Relaxed surfaces of Cr8Se13 (P-1)

Miller indices refer to the conventional cell with roughly a = 9.6 Å, b = 15.7 Å, c = 6.9 Å, alpha = 93.4°, beta = 119.5°, gamma = 102.5°. A slab's termination, or an adsorbate's site, needn't be the most stable one. Unless it was free, the lattice is the bulk crystal's, which may come from another functional.

A (110) slab with H added as an adsorbate (32 Cr, 1 H and 52 Se atoms, net moment 89 μB), relaxed in RPBE with the first 42 atoms held:
85
Lattice="7.0977 0 0 3.1154 19.9734 0 0 0 26.7387" pbc="T T F"
Se 7.319 17.843 5.78
Se 5.757 2.03 5.922
Cr 4.46 0.051 6.418
Se 2.31 0.998 6.443
Se 4.8 5.317 6.434
Cr 3.623 3.117 6.634
Se 1.529 4.544 6.865
Se 3.907 9.031 6.99
Cr 2.878 6.745 7.306
Se 7.768 7.959 7.292
Se 2.926 12.278 7.429
Cr 1.817 10.089 7.756
Cr 6.325 3.78 7.899
Se 6.769 11.484 7.898
Se 9.198 15.976 7.982
Se 5.913 14.922 8.224
Cr 6.983 17.178 8.235
Cr 8.095 13.707 8.272
Se 8.143 19.519 8.67
Cr 4.461 10.734 8.879
Se 4.749 18.411 8.892
Cr 2.753 0.745 9.019
Se 4.034 2.975 9.026
Se 0.621 2.068 9.354
Cr 1.944 4.318 9.509
Se 3.119 6.497 9.652
Se 6.794 5.468 9.825
Cr 8.021 7.736 9.804
Cr 9.588 17.554 9.9
Se 2.198 9.926 10.127
Se 5.816 9.001 10.28
Cr 7.136 11.218 10.489
Se 8.291 13.432 10.62
Cr 6.124 14.671 10.73
Se 4.902 12.404 10.847
Se 7.296 16.913 10.858
Se 3.899 15.927 11.237
Cr 5.168 18.204 11.424
Se 3.04 0.507 11.457
Cr 0.889 1.813 11.875
Se 10.035 19.358 11.857
Se 2.148 3.947 11.952
Se 5.748 2.864 12.286
Cr 7.007 4.995 12.373
Se 8.086 7.421 12.387
Se 4.863 6.303 12.825
Cr 5.857 8.576 12.816
Se 7.128 10.855 13
Se 3.737 9.877 13.394
Se 6.123 14.388 13.384
Cr 4.908 12.13 13.489
Se 2.731 13.354 13.613
Cr 3.884 15.569 13.748
Se 5.203 17.783 13.957
Se 8.819 16.856 14.105
Cr 1.438 9.218 14.346
Se 1.098 1.339 14.408
Cr 2.996 19.044 14.433
Se 4.782 0.307 14.58
Cr 5.95 2.492 14.728
Se 7.267 4.734 14.899
Se 3.852 3.833 15.221
Cr 5.137 6.064 15.279
Se 6.278 8.37 15.358
Cr 6.561 16.05 15.358
Se 2.874 7.329 15.655
Cr 4.079 9.65 15.956
Se 5.141 11.908 15.986
Cr 2.938 13.087 15.961
Se 1.863 10.81 16.276
Se 4.253 15.305 16.343
Cr 1.57 3.006 16.352
Cr 9.202 16.694 16.476
Se 8.099 14.505 16.807
Cr 5.026 0.049 16.924
Se 3.256 18.818 16.944
Se 7.113 17.742 17.25
Se 6.36 2.242 17.37
Cr 4.269 3.662 17.603
Se 3.1 1.449 17.798
Se 5.549 5.778 17.857
Cr 3.357 6.697 17.929
Se 2.076 4.685 18.322
Se 3.982 9.079 18.548
H 5.416 8.811 18.836

A (110) slab with OH added as an adsorbate (32 Cr, 1 H, 1 O and 52 Se atoms, net moment 87 μB), relaxed in RPBE with the first 42 atoms held:
86
Lattice="7.0977 0 0 3.1154 19.9734 0 0 0 26.7387" pbc="T T F"
Se 7.319 17.843 5.78
Se 5.757 2.03 5.922
Cr 4.46 0.051 6.418
Se 2.31 0.998 6.443
Se 4.8 5.317 6.434
Cr 3.623 3.117 6.634
Se 1.529 4.544 6.865
Se 3.907 9.031 6.99
Cr 2.878 6.745 7.306
Se 7.768 7.959 7.292
Se 2.926 12.278 7.429
Cr 1.817 10.089 7.756
Cr 6.325 3.78 7.899
Se 6.769 11.484 7.898
Se 9.198 15.976 7.982
Se 5.913 14.922 8.224
Cr 6.983 17.178 8.235
Cr 8.095 13.707 8.272
Se 8.143 19.519 8.67
Cr 4.461 10.734 8.879
Se 4.749 18.411 8.892
Cr 2.753 0.745 9.019
Se 4.034 2.975 9.026
Se 0.621 2.068 9.354
Cr 1.944 4.318 9.509
Se 3.119 6.497 9.652
Se 6.794 5.468 9.825
Cr 8.021 7.736 9.804
Cr 9.588 17.554 9.9
Se 2.198 9.926 10.127
Se 5.816 9.001 10.28
Cr 7.136 11.218 10.489
Se 8.291 13.432 10.62
Cr 6.124 14.671 10.73
Se 4.902 12.404 10.847
Se 7.296 16.913 10.858
Se 3.899 15.927 11.237
Cr 5.168 18.204 11.424
Se 3.04 0.507 11.457
Cr 0.889 1.813 11.875
Se 10.035 19.358 11.857
Se 2.148 3.947 11.952
Se 5.748 2.861 12.28
Cr 7.007 4.993 12.359
Se 8.081 7.418 12.373
Se 4.86 6.302 12.771
Cr 5.85 8.58 12.807
Se 7.132 10.861 12.998
Se 3.725 9.872 13.378
Se 6.102 14.379 13.41
Cr 4.884 12.113 13.562
Cr 3.86 15.566 13.756
Se 2.767 13.335 13.887
Se 5.189 17.805 13.949
Se 8.789 16.867 14.053
Cr 8.533 9.212 14.296
Se 1.097 1.338 14.411
Cr 2.981 19.043 14.429
Se 4.768 0.318 14.569
Cr 5.95 2.491 14.722
Se 7.276 4.737 14.878
Se 3.861 3.828 15.211
Cr 5.143 6.055 15.207
Se 6.274 8.351 15.335
Cr 6.493 16.075 15.366
Se 2.871 7.236 15.554
Cr 4.044 9.562 15.99
Se 5.153 11.797 16.02
Se 1.811 10.718 16.243
Cr 1.569 3.031 16.331
Se 4.205 15.363 16.295
Cr 2.964 12.957 16.419
Cr 9.139 16.716 16.408
Se 7.977 14.64 16.84
Cr 5.01 0.09 16.911
Se 3.217 18.812 16.936
Se 7.09 17.805 17.233
Se 6.37 2.269 17.37
Cr 4.276 3.69 17.605
Se 3.089 1.495 17.799
Se 5.586 5.808 17.787
Cr 3.435 6.742 17.808
O 3.178 13.032 18.237
Se 2.134 4.774 18.311
Se 3.675 8.919 18.453
H 4.035 12.745 18.596

A (110) slab (32 Cr and 52 Se atoms, net moment 88 μB), relaxed in RPBE with the first 42 atoms held:
84
Lattice="7.0977 0 0 3.1154 19.9734 0 0 0 26.7387" pbc="T T F"
Se 7.319 17.843 5.78
Se 5.757 2.03 5.922
Cr 4.46 0.051 6.418
Se 2.31 0.998 6.443
Se 4.8 5.317 6.434
Cr 3.623 3.117 6.634
Se 1.529 4.544 6.865
Se 3.907 9.031 6.99
Cr 2.878 6.745 7.306
Se 7.768 7.959 7.292
Se 2.926 12.278 7.429
Cr 1.817 10.089 7.756
Cr 6.325 3.78 7.899
Se 6.769 11.484 7.898
Se 9.198 15.976 7.982
Se 5.913 14.922 8.224
Cr 6.983 17.178 8.235
Cr 8.095 13.707 8.272
Se 8.143 19.519 8.67
Cr 4.461 10.734 8.879
Se 4.749 18.411 8.892
Cr 2.753 0.745 9.019
Se 4.034 2.975 9.026
Se 0.621 2.068 9.354
Cr 1.944 4.318 9.509
Se 3.119 6.497 9.652
Se 6.794 5.468 9.825
Cr 8.021 7.736 9.804
Cr 9.588 17.554 9.9
Se 2.198 9.926 10.127
Se 5.816 9.001 10.28
Cr 7.136 11.218 10.489
Se 8.291 13.432 10.62
Cr 6.124 14.671 10.73
Se 4.902 12.404 10.847
Se 7.296 16.913 10.858
Se 3.899 15.927 11.237
Cr 5.168 18.204 11.424
Se 3.04 0.507 11.457
Cr 0.889 1.813 11.875
Se 10.035 19.358 11.857
Se 2.148 3.947 11.952
Se 5.75 2.86 12.287
Cr 7.009 4.994 12.362
Se 8.077 7.423 12.38
Se 4.858 6.299 12.78
Cr 5.844 8.577 12.813
Se 7.115 10.855 13.001
Se 3.716 9.865 13.384
Se 6.108 14.377 13.392
Cr 4.886 12.108 13.506
Se 2.721 13.349 13.621
Cr 3.872 15.566 13.748
Se 5.195 17.782 13.958
Se 8.809 16.858 14.102
Cr 8.519 9.227 14.334
Se 1.105 1.341 14.414
Cr 2.991 19.046 14.434
Se 4.779 0.314 14.586
Cr 5.958 2.491 14.731
Se 7.281 4.741 14.883
Se 3.866 3.832 15.214
Cr 5.15 6.061 15.217
Se 6.263 8.37 15.344
Cr 6.547 16.046 15.359
Se 2.871 7.254 15.563
Cr 4.023 9.595 16.007
Se 5.09 11.856 16.012
Cr 2.91 13.071 15.973
Cr 1.575 3.031 16.34
Se 1.81 10.802 16.251
Se 4.235 15.298 16.336
Cr 9.189 16.697 16.471
Se 8.078 14.51 16.802
Cr 5.022 0.065 16.93
Se 3.246 18.818 16.945
Se 7.105 17.754 17.247
Se 6.374 2.264 17.373
Cr 4.281 3.692 17.605
Se 3.103 1.492 17.805
Se 5.594 5.814 17.793
Cr 3.442 6.752 17.812
Se 2.144 4.78 18.318
Se 3.665 8.933 18.461
